Relaxed surfaces of CaAl4 (I4/mmm)

Miller indices refer to the conventional cell with roughly a = 4.3 Å, c = 11.1 Å. A slab's termination, or an adsorbate's site, needn't be the most stable one. Unless it was free, the lattice is the bulk crystal's, which may come from another functional.

A (112) slab (24 Al and 6 Ca atoms), relaxed in r2SCAN:
30
Lattice="6.1297 0 0 0 6.3822 0 0 0 29.6853" pbc="T T F"
Al 0 3.433 7.57
Al 1.702 1.535 8.122
Al 4.428 1.535 8.122
Ca 3.065 4.697 8.197
Al 0 5.885 8.455
Al 3.065 2.209 10.309
Al 1.453 0.148 10.717
Al 4.677 0.148 10.717
Ca 0 3.406 10.851
Al 3.065 4.526 11.399
Al 0 0.81 12.87
Al 1.571 5.158 13.503
Al 4.558 5.158 13.503
Ca 3.065 1.943 13.55
Al 0 3.088 14.053
Al 3.065 5.756 15.632
Ca 0 0.519 16.135
Al 1.493 3.686 16.182
Al 4.636 3.686 16.182
Al 3.065 1.652 16.815
Al 0 4.318 18.287
Ca 3.065 5.439 18.834
Al 1.612 2.314 18.968
Al 4.518 2.314 18.968
Al 0 0.253 19.376
Al 3.065 2.959 21.23
Ca 0 4.147 21.489
Al 1.363 0.927 21.563
Al 4.766 0.927 21.563
Al 3.065 5.411 22.115

A (110) slab (40 Al and 10 Ca atoms), relaxed in r2SCAN:
50
Lattice="6.1297 0 0 0 11.1963 0 0 0 30.3441" pbc="T T F"
Al 0 4.321 7.844
Al 0 6.875 7.844
Ca 3.065 5.598 7.901
Al 1.731 2.81 9.079
Al 4.398 2.81 9.079
Al 1.731 8.386 9.079
Al 4.398 8.386 9.079
Al 0 1.279 10.32
Al 0 9.917 10.32
Ca 3.065 0 10.436
Al 3.065 4.334 10.819
Ca 0 5.598 10.824
Al 3.065 6.862 10.819
Al 1.417 2.767 12.091
Al 4.712 2.767 12.091
Al 1.417 8.43 12.091
Al 4.712 8.43 12.091
Ca 0 0 13.506
Al 3.065 1.276 13.516
Al 3.065 9.921 13.516
Al 0 4.322 13.765
Ca 3.065 5.598 13.796
Al 0 6.874 13.765
Al 1.612 2.799 15.172
Al 4.517 2.799 15.172
Al 1.612 8.397 15.172
Al 4.517 8.397 15.172
Ca 3.065 0 16.548
Al 0 1.276 16.579
Al 0 9.92 16.579
Al 3.065 4.323 16.828
Ca 0 5.598 16.839
Al 3.065 6.874 16.828
Al 1.417 2.832 18.253
Al 4.712 2.832 18.253
Al 1.417 8.365 18.253
Al 4.712 8.365 18.253
Ca 0 0 19.52
Al 3.065 1.264 19.526
Al 3.065 9.932 19.526
Ca 3.065 5.598 19.908
Al 0 4.319 20.024
Al 0 6.877 20.024
Al 1.731 2.788 21.265
Al 4.398 2.788 21.265
Al 1.731 8.408 21.265
Al 4.398 8.408 21.265
Ca 3.065 0 22.443
Al 0 1.277 22.5
Al 0 9.919 22.5

A (101) slab (32 Al and 8 Ca atoms), relaxed in r2SCAN:
40
Lattice="4.3343 0 0 0 12.0059 0 0 0 31.1881" pbc="T T F"
Ca 0 0.054 7.952
Al 2.167 2.398 8.616
Al 0 8.646 8.69
Al 0 3.775 8.864
Al 2.167 9.97 9.068
Al 0 6.255 9.589
Al 2.167 0.274 10.17
Al 2.167 7.704 10.476
Al 0 1.79 10.645
Ca 2.167 4.415 11.437
Ca 0 10.404 11.667
Al 0 7.006 12.25
Al 2.167 1.027 12.701
Al 2.167 8.355 13.1
Al 0 2.478 13.167
Al 0 4.922 13.896
Al 2.167 10.766 14.054
Al 0 0.235 14.604
Al 2.167 6.24 14.675
Ca 2.167 2.959 15.595
Ca 0 8.791 15.593
Al 0 5.51 16.513
Al 2.167 11.515 16.584
Al 0 0.984 17.134
Al 2.167 6.828 17.292
Al 2.167 9.272 18.021
Al 0 3.395 18.088
Al 0 10.723 18.487
Al 2.167 4.744 18.938
Ca 2.167 1.346 19.521
Ca 0 7.335 19.751
Al 2.167 9.96 20.543
Al 0 4.046 20.712
Al 0 11.476 21.018
Al 2.167 5.495 21.599
Al 0 1.78 22.12
Al 2.167 7.974 22.324
Al 2.167 3.104 22.498
Al 0 9.352 22.572
Ca 2.167 11.696 23.236

A (103) slab (24 Al and 6 Ca atoms), relaxed in r2SCAN:
30
Lattice="4.3343 0 0 -2.1672 8.5795 0 0 0 30.5748" pbc="T T F"
Al 0 7.519 7.468
Al 2.167 1.529 7.738
Ca 2.167 5.215 8.229
Al 0 2.733 8.527
Al 0 0.044 8.885
Al 0 7.135 10.203
Al 0 4.438 10.5
Ca 2.167 1.927 11.069
Al 2.167 8.049 11.498
Al 2.167 5.421 11.732
Al 0 3.839 13.113
Al 0 1.185 13.397
Ca 0 7.288 13.855
Al 2.167 4.797 14.337
Al 2.167 2.157 14.594
Al 0 0.591 15.981
Al 2.167 6.53 16.238
Ca 0 4.039 16.719
Al 2.167 1.562 17.178
Al 0 7.487 17.462
Al 2.167 5.906 18.843
Al 2.167 3.277 19.077
Ca 0 0.82 19.505
Al 0 6.888 20.075
Al 0 4.191 20.372
Al 2.167 2.703 21.69
Al 2.167 0.014 22.048
Ca 2.167 6.111 22.346
Al 0 1.218 22.836
Al 0 3.808 23.107
